Relaxed point defects in BaAl2Te4 (P4/nbm)

Each is one defect in a periodic cell, named by the atoms that it adds and removes. Nearby atoms may have rearranged, and its site needn't be the most stable one. Unless it was free, the lattice is the bulk crystal's, which may come from another functional.

One Te vacancy (Al16Ba8Te31, charge +2), loosely relaxed in r2SCAN:
55
Lattice="0 0 -13.481 8.6524 8.6524 -6.7405 8.6524 -8.6524 -6.7405" pbc="T T T"
Te 14.481 1.504 -21.95
Te 11.634 -1.347 -21.837
Al 8.684 4.357 -20.214
Ba 8.754 8.503 -20.232
Al 13.04 0.054 -20.129
Te 7.028 -5.946 -18.578
Te 14.447 -1.42 -18.493
Te 11.562 1.473 -18.515
Te 7.255 2.912 -18.524
Te 10.122 5.772 -18.511
Al 4.384 0 -16.893
Al 13.056 0.087 -16.86
Al 8.684 4.34 -16.842
Al 7.764 -5.231 -16.21
Te 10.027 -5.836 -15.16
Te 7.162 -2.959 -15.18
Te 2.97 -1.435 -15.196
Te 11.659 -1.331 -15.161
Te 5.831 1.428 -15.22
Te 10.102 2.9 -15.16
Te 7.274 5.808 -15.176
Te 14.519 1.54 -15.118
Ba 4.459 4.304 -13.598
Al 4.371 0.029 -13.513
Ba 8.695 0.035 -13.477
Al 8.686 4.356 -13.472
Ba 12.833 4.426 -13.482
Al 8.67 -4.318 -13.442
Ba 4.317 -4.237 -13.393
Al 13.057 0.071 -13.421
Te 2.921 1.511 -11.864
Te 7.228 -5.762 -11.774
Te 10.127 -2.852 -11.825
Te 5.792 -1.374 -11.782
Te 14.462 -1.414 -11.761
Te 11.56 1.475 -11.78
Te 7.251 2.914 -11.785
Te 10.094 5.798 -11.764
Al 8.69 -4.289 -10.188
Al 4.315 0.062 -10.153
Al 13.011 0.038 -10.144
Al 8.677 4.34 -10.098
Te 10.098 -5.769 -8.462
Te 7.182 -2.88 -8.497
Te 2.896 -1.366 -8.455
Te 5.747 1.505 -8.48
Te 10.145 2.941 -8.417
Te 7.234 5.772 -8.436
Al 7.942 -5.019 -7.314
Ba 8.632 0.127 -6.87
Al 4.358 0.038 -6.771
Ba 0.089 -0.013 -6.652
Ba 4.369 4.363 -6.734
Te 5.834 -1.408 -5.102
Te 2.953 1.468 -5.058

One Te vacancy (Al16Ba8Te31, charge -2), relaxed in r2SCAN:
55
Lattice="0 0 -13.481 8.6524 8.6524 -6.7405 8.6524 -8.6524 -6.7405" pbc="T T T"
Te 11.505 -1.474 -21.959
Te 14.392 1.407 -21.957
Ba 12.786 -4.332 -20.276
Al 12.953 -0.038 -20.287
Ba 8.626 -8.485 -20.197
Al 9.037 -3.938 -20.071
Te 7.39 -5.583 -18.598
Te 14.341 -1.507 -18.579
Te 11.481 1.36 -18.6
Te 7.228 2.848 -18.531
Te 10.05 5.766 -18.546
Al 9.065 -3.9 -17.063
Al 12.908 -0.069 -16.895
Al 8.656 4.294 -16.856
Al 4.319 -0.011 -16.802
Te 11.481 -1.514 -15.211
Te 14.356 1.375 -15.247
Te 10.092 2.875 -15.157
Te 7.214 5.731 -15.181
Te 10.094 -5.797 -15.091
Te 7.159 -2.899 -15.106
Te 2.862 -1.42 -15.112
Te 5.76 1.44 -15.14
Ba 8.663 -8.608 -13.487
Ba 12.9 -4.37 -13.468
Ba 4.354 -4.33 -13.48
Al 8.623 -4.349 -13.515
Ba 8.606 -0.089 -13.47
Al 12.94 -0.052 -13.533
Al 8.644 4.301 -13.482
Al 4.319 0.007 -13.437
Te 7.201 -5.782 -11.773
Te 10.056 -2.918 -11.798
Te 14.397 -1.454 -11.815
Te 11.533 1.417 -11.842
Te 7.187 2.896 -11.788
Te 10.085 5.732 -11.806
Te 5.731 -1.428 -11.739
Te 2.892 1.456 -11.748
Al 12.949 -0.023 -10.151
Al 8.632 -4.343 -10.069
Al 4.315 0.002 -10.062
Al 8.637 4.319 -10.112
Te 10.095 -5.808 -8.494
Te 7.167 -2.862 -8.521
Te 2.906 -1.451 -8.373
Te 5.77 1.426 -8.398
Te 10.061 2.869 -8.425
Te 7.208 5.758 -8.429
Ba 8.661 -0.207 -6.759
Ba 4.493 -4.366 -6.732
Al 4.344 -0.011 -6.691
Al 8.632 4.311 -6.743
Te 5.778 -1.446 -4.988
Te 2.9 1.408 -5.019

One Ba vacancy (Al16Ba7Te32, charge -2), loosely relaxed in r2SCAN:
55
Lattice="0 0 -13.481 8.6524 8.6524 -6.7405 8.6524 -8.6524 -6.7405" pbc="T T T"
Te 11.53 -1.446 -21.902
Te 14.386 1.411 -21.932
Al 12.958 -0.002 -20.227
Ba 12.953 4.34 -20.228
Te 11.524 1.442 -18.555
Te 10.095 5.774 -18.557
Te 7.214 -5.769 -18.535
Te 10.074 -2.886 -18.547
Te 14.386 -1.414 -18.521
Te 7.238 2.888 -18.535
Al 8.606 -4.32 -16.886
Al 8.72 4.32 -16.892
Al 4.33 -0.059 -16.829
Al 12.966 0.057 -16.826
Te 10.065 -5.739 -15.173
Te 7.221 -2.866 -15.174
Te 2.885 -1.443 -15.163
Te 11.544 -1.421 -15.165
Te 5.761 1.422 -15.188
Te 14.424 1.443 -15.179
Te 10.096 2.868 -15.163
Te 7.245 5.732 -15.195
Al 8.653 -4.301 -13.484
Ba 12.998 -4.304 -13.491
Al 4.286 -0.005 -13.489
Ba 8.674 -0.009 -13.486
Al 13.038 0 -13.488
Ba 4.305 4.301 -13.486
Al 8.651 4.299 -13.491
Te 7.248 -5.737 -11.78
Te 10.098 -2.87 -11.812
Te 5.766 -1.424 -11.786
Te 14.429 -1.439 -11.796
Te 2.884 1.435 -11.817
Te 11.547 1.425 -11.81
Te 7.213 2.868 -11.801
Te 10.063 5.734 -11.8
Al 8.72 -4.321 -10.084
Al 12.969 -0.056 -10.149
Al 4.327 0.055 -10.146
Al 8.606 4.315 -10.09
Te 10.095 -5.777 -8.421
Te 7.238 -2.889 -8.442
Te 2.921 -1.416 -8.436
Te 5.784 1.438 -8.434
Te 10.08 2.888 -8.43
Te 7.217 5.769 -8.442
Al 8.654 4.376 -6.75
Al 8.654 -4.379 -6.745
Ba 4.348 -4.35 -6.747
Ba 0.005 -0.003 -6.746
Al 4.356 -0.002 -6.747
Ba 8.656 -0.001 -6.747
Te 5.785 -1.443 -5.06
Te 2.924 1.414 -5.057

One Al vacancy (Al15Ba8Te32, charge -3), relaxed in r2SCAN:
55
Lattice="0 0 -13.481 8.6524 8.6524 -6.7405 8.6524 -8.6524 -6.7405" pbc="T T T"
Te 11.581 -1.417 -22.024
Te 14.435 1.444 -21.963
Al 12.978 -0.002 -20.305
Ba 12.846 -4.265 -20.204
Ba 8.706 -0.124 -20.203
Al 8.65 -4.317 -20.063
Te 7.158 -5.814 -18.606
Te 10.157 -2.807 -18.645
Te 14.419 -1.429 -18.599
Te 11.555 1.453 -18.616
Te 7.23 2.882 -18.526
Te 10.071 5.772 -18.543
Al 12.928 -0.042 -16.931
Al 8.658 4.325 -16.852
Al 4.357 -0.042 -16.77
Te 14.375 1.4 -15.302
Te 11.527 -1.46 -15.208
Te 10.07 2.877 -15.162
Te 7.229 5.768 -15.178
Te 10.159 -5.847 -15.062
Te 7.156 -2.84 -15.098
Te 2.876 -1.426 -15.084
Te 5.753 1.438 -15.101
Al 8.65 -4.339 -13.643
Al 12.979 -0.002 -13.563
Ba 8.7 -8.545 -13.493
Ba 12.852 -4.383 -13.501
Ba 4.444 -4.275 -13.503
Ba 8.595 -0.129 -13.511
Al 8.647 4.322 -13.482
Al 4.326 -0.002 -13.397
Te 14.408 -1.438 -11.854
Te 11.532 1.43 -11.878
Te 7.233 -5.752 -11.79
Te 10.067 -2.911 -11.816
Te 2.874 1.458 -11.752
Te 7.21 2.899 -11.786
Te 10.094 5.746 -11.802
Te 5.728 -1.405 -11.664
Al 13.005 0.04 -10.188
Al 8.659 -4.33 -10.112
Al 8.655 4.326 -10.112
Al 4.278 0.036 -10.033
Te 10.067 -5.749 -8.408
Te 7.23 -2.906 -8.435
Te 5.762 1.427 -8.366
Te 10.095 2.906 -8.421
Te 7.21 5.753 -8.437
Te 2.906 -1.452 -8.344
Ba 8.595 -8.532 -6.71
Ba 4.443 -4.373 -6.718
Al 4.329 -0.002 -6.653
Al 8.646 4.328 -6.741
Te 5.782 -1.454 -4.994
Te 2.924 1.405 -4.933

One interstitial Te atom (Al16Ba8Te33, charge -2), loosely relaxed in r2SCAN:
57
Lattice="0 0 -13.481 8.6524 8.6524 -6.7405 8.6524 -8.6524 -6.7405" pbc="T T T"
Te 11.53 -1.446 -21.9
Te 14.276 1.496 -21.886
Ba 8.675 -0.006 -20.23
Al 12.911 0.031 -20.21
Al 8.692 4.236 -20.242
Te 7.166 -5.625 -18.569
Te 10.092 -2.86 -18.554
Te 10.139 5.623 -18.577
Te 14.378 -1.405 -18.537
Te 11.493 1.458 -18.507
Te 7.221 2.853 -18.536
Al 8.66 -4.302 -16.857
Al 4.377 -0.002 -16.857
Al 12.936 0.001 -16.855
Al 8.659 4.3 -16.854
Te 7.222 -2.856 -15.173
Te 11.492 -1.455 -15.203
Te 2.947 -1.402 -15.153
Te 5.849 1.447 -15.233
Te 14.38 1.404 -15.173
Te 10.093 2.86 -15.158
Te 10.14 -5.627 -15.135
Te 7.169 5.628 -15.143
Ba 4.324 -4.32 -13.48
Ba 12.971 -4.329 -13.491
Al 8.695 -4.237 -13.469
Al 4.429 0.041 -13.51
Ba 8.676 -0.007 -13.479
Al 12.91 -0.031 -13.501
Al 8.615 4.242 -13.465
Ba 4.34 4.311 -13.491
Ba 0.006 -0.006 -13.31
Te 7.256 -5.706 -11.802
Te 10.116 -2.82 -11.763
Te 14.276 -1.498 -11.828
Te 5.797 -1.436 -11.793
Te 11.528 1.445 -11.809
Te 3.035 1.487 -11.849
Te 10.06 5.719 -11.819
Te 7.217 2.815 -11.742
Al 8.675 -4.284 -10.115
Te 0.022 -0.001 -10.113
Al 4.339 -0.002 -10.116
Al 12.96 -0.002 -10.115
Al 8.674 4.276 -10.116
Te 7.216 -2.823 -8.491
Te 10.121 2.82 -8.465
Te 10.062 -5.723 -8.408
Te 3.035 -1.493 -8.385
Te 5.795 1.43 -8.435
Te 7.257 5.706 -8.433
Ba 0.01 0.001 -6.922
Al 8.617 -4.245 -6.764
Ba 4.345 -4.313 -6.743
Al 4.425 -0.045 -6.723
Te 2.945 1.4 -5.079
Te 5.85 -1.451 -5.002

One interstitial Ba atom (Al16Ba9Te32, charge +2), relaxed in r2SCAN:
57
Lattice="0 0 -13.481 8.6524 8.6524 -6.7405 8.6524 -8.6524 -6.7405" pbc="T T T"
Al 13.004 -0.001 -23.596
Te 11.588 -1.466 -21.939
Te 14.481 1.385 -21.869
Al 8.721 -4.324 -20.243
Al 12.988 -0.065 -20.212
Ba 8.672 0.008 -20.229
Ba 12.973 4.323 -20.228
Te 7.274 -5.818 -18.583
Te 11.543 1.419 -18.585
Te 10.052 5.815 -18.596
Te 10.117 -2.92 -18.514
Te 14.354 -1.501 -18.465
Te 7.205 2.917 -18.499
Al 8.668 -4.35 -16.855
Al 4.391 0.001 -16.857
Al 12.911 0 -16.854
Al 8.667 4.345 -16.856
Te 7.203 -2.925 -15.21
Te 2.969 -1.505 -15.226
Te 14.351 1.503 -15.244
Te 10.122 2.92 -15.199
Te 10.048 -5.826 -15.114
Te 11.542 -1.421 -15.124
Te 5.777 1.418 -15.146
Te 7.274 5.817 -15.127
Al 8.595 -4.328 -13.471
Ba 12.977 -4.317 -13.487
Al 4.34 -0.063 -13.502
Ba 8.67 -0.01 -13.483
Al 12.99 0.063 -13.5
Ba 4.334 4.312 -13.488
Al 8.723 4.32 -13.47
Te 2.845 1.389 -11.857
Te 10.08 -2.883 -11.846
Te 5.736 -1.463 -11.761
Te 14.48 -1.392 -11.842
Te 11.589 1.465 -11.774
Te 7.239 2.887 -11.824
Te 7.157 -5.693 -11.726
Te 10.161 5.695 -11.745
Al 8.672 -4.265 -10.117
Ba 0.01 -0.001 -10.117
Al 4.308 -0.002 -10.115
Al 8.671 4.259 -10.115
Te 10.166 -5.697 -8.483
Te 5.74 1.458 -8.473
Te 7.158 5.689 -8.505
Te 7.241 -2.888 -8.413
Te 2.846 -1.39 -8.371
Te 10.083 2.883 -8.383
Al 8.593 4.323 -6.758
Ba 4.342 -4.316 -6.745
Al 4.344 0.063 -6.729
Ba 0.009 0 -6.127
Te 5.773 -1.426 -5.081
Te 2.964 1.501 -5.009
Ba 0.005 0.003 -0.62

One interstitial Al atom (Al17Ba8Te32, charge +3), relaxed in r2SCAN:
57
Lattice="0 0 -13.481 8.6524 8.6524 -6.7405 8.6524 -8.6524 -6.7405" pbc="T T T"
Te 11.479 -1.431 -21.946
Te 14.402 1.39 -21.897
Ba 12.965 -4.217 -20.341
Ba 12.978 4.256 -20.28
Ba 8.702 -0.008 -20.162
Al 12.903 -0.003 -20.236
Ba 17.155 -0.068 -19.837
Te 7.217 -5.911 -18.624
Te 11.481 1.469 -18.558
Te 10.093 -3.002 -18.539
Te 14.26 -1.474 -18.491
Te 7.253 3.041 -18.461
Te 9.933 6.183 -18.352
Al 8.609 -4.469 -16.972
Al 12.835 -0.002 -16.857
Al 8.61 4.466 -16.741
Te 9.928 -6.189 -15.362
Te 7.244 -3.051 -15.25
Te 2.875 -1.485 -15.177
Te 11.482 -1.472 -15.154
Te 5.739 1.403 -15.161
Te 14.258 1.471 -15.222
Te 10.084 2.989 -15.174
Te 7.22 5.908 -15.09
Ba 17.157 0.059 -13.874
Al 4.416 -0.178 -13.551
Al 8.492 -4.546 -13.505
Ba 8.703 0.008 -13.544
Al 12.903 -0.001 -13.477
Al 8.64 4.366 -13.453
Ba 12.977 -4.25 -13.437
Ba 12.969 4.225 -13.37
Te 10.007 -3.066 -11.959
Te 5.896 -1.543 -11.847
Te 14.401 -1.394 -11.812
Te 3.09 1.395 -11.769
Te 11.476 1.426 -11.765
Te 7.206 2.909 -11.78
Te 10.116 5.756 -11.771
Te 7.09 -5.827 -11.714
Al 8.625 -4.365 -10.127
Al 1.6 0 -10.115
Al 4.761 -0.003 -10.116
Al 12.949 -0.001 -10.115
Al 8.623 4.364 -10.106
Te 10.119 -5.758 -8.462
Te 7.201 -2.918 -8.452
Te 3.092 -1.392 -8.458
Te 7.094 5.827 -8.516
Te 5.89 1.544 -8.391
Te 10.003 3.061 -8.274
Al 8.639 -4.369 -6.778
Al 4.422 0.177 -6.676
Al 8.494 4.544 -6.723
Te 5.741 -1.408 -5.066
Te 2.883 1.49 -5.052
Al 4.287 -0.002 -3.374

Te in place of one Al atom (Al15Ba8Te33, charge +3), relaxed in r2SCAN:
56
Lattice="0 0 -13.481 8.6524 8.6524 -6.7405 8.6524 -8.6524 -6.7405" pbc="T T T"
Al 12.96 -0.025 -23.497
Te 14.392 1.419 -21.847
Te 11.538 -1.457 -21.605
Ba 12.849 4.232 -20.159
Al 13.027 0.038 -20.029
Te 7.107 -5.895 -18.876
Te 10.096 -2.882 -18.768
Te 7.222 2.886 -18.52
Te 10.085 5.749 -18.541
Te 14.444 -1.43 -18.362
Te 11.552 1.444 -18.376
Te 8.519 -4.317 -16.856
Al 8.658 4.323 -16.851
Al 12.985 -0.004 -16.733
Te 2.894 -1.45 -15.314
Te 5.773 1.44 -15.308
Te 10.089 2.901 -15.161
Te 7.224 5.765 -15.183
Te 11.569 -1.415 -15.062
Te 10.083 -5.763 -14.957
Te 14.462 1.503 -14.893
Te 7.097 -2.764 -14.826
Al 4.312 0.007 -13.65
Ba 12.84 4.421 -13.551
Ba 4.454 4.247 -13.544
Al 8.652 4.334 -13.481
Ba 8.748 0.15 -13.396
Ba 8.603 8.546 -13.423
Al 12.96 -0.014 -13.31
Al 8.632 -4.299 -13.243
Te 5.811 -1.506 -12.057
Te 2.915 1.411 -11.905
Te 7.222 2.898 -11.778
Te 10.078 5.772 -11.796
Te 7.179 -5.798 -11.705
Te 10.141 -2.848 -11.712
Te 14.424 -1.446 -11.651
Te 11.544 1.449 -11.651
Al 4.333 0.002 -10.231
Al 8.672 -4.328 -10.114
Al 8.664 4.326 -10.111
Te 2.898 -1.442 -8.586
Te 5.785 1.43 -8.597
Te 10.145 -5.806 -8.515
Te 7.183 -2.852 -8.524
Te 10.078 2.878 -8.427
Te 7.224 5.755 -8.443
Al 8.635 -4.354 -6.985
Al 4.369 -0.036 -6.927
Ba 8.597 0.104 -6.805
Ba 8.749 8.503 -6.823
Al 8.651 4.315 -6.741
Ba 4.448 4.403 -6.682
Te 2.888 1.458 -5.34
Te 5.746 -1.421 -5.122
Al 4.31 0.025 -3.471

Al in place of one Ba atom (Al17Ba7Te32, charge +1), relaxed in r2SCAN:
56
Lattice="0 0 -13.481 8.6524 8.6524 -6.7405 8.6524 -8.6524 -6.7405" pbc="T T T"
Al 13.214 0.143 -23.649
Te 11.826 -1.491 -22.069
Te 14.526 1.497 -21.863
Al 13.106 -0.064 -20.261
Al 8.678 4.357 -20.208
Ba 12.927 4.372 -20.218
Te 10.179 -2.923 -18.615
Te 11.595 1.313 -18.577
Te 14.49 -1.52 -18.519
Te 7.267 2.852 -18.522
Te 10.091 5.772 -18.532
Te 6.972 -5.46 -18.413
Al 12.944 -0.191 -16.923
Al 8.751 4.276 -16.879
Al 8.858 -4.278 -16.788
Al 4.364 -0.107 -16.838
Te 14.145 1.689 -15.301
Te 10.169 -5.836 -15.184
Te 7.342 -2.931 -15.152
Te 2.881 -1.47 -15.19
Te 5.798 1.363 -15.193
Te 7.269 5.695 -15.201
Te 11.608 -1.516 -15.084
Te 10.097 2.794 -15.146
Al 8.716 -4.44 -13.457
Al 4.296 -0.052 -13.515
Al 12.89 0.133 -13.525
Ba 4.432 4.189 -13.48
Al 8.664 4.259 -13.483
Ba 8.744 8.55 -13.485
Ba 8.653 -0.07 -13.411
Te 14.942 -0.858 -12.106
Te 7.171 -5.859 -11.842
Te 5.773 -1.472 -11.802
Te 2.896 1.399 -11.83
Te 7.26 2.808 -11.777
Te 10.039 5.721 -11.771
Te 10.147 -3.15 -11.658
Te 11.541 1.44 -11.741
Al 4.358 0.029 -10.168
Al 8.526 -4.534 -10.067
Al 8.626 4.274 -10.068
Te 7.223 -2.861 -8.498
Te 2.916 -1.39 -8.468
Te 5.825 1.4 -8.462
Te 10.121 2.878 -8.406
Te 7.234 5.743 -8.438
Te 9.532 -6.245 -8.112
Ba 4.152 -4.153 -6.751
Al 4.382 -0.013 -6.76
Ba 8.724 0.018 -6.815
Ba 4.45 4.221 -6.76
Al 7.384 -7.362 -6.738
Al 8.53 -4.198 -6.7
Te 5.845 -1.445 -5.09
Te 2.947 1.378 -5.041
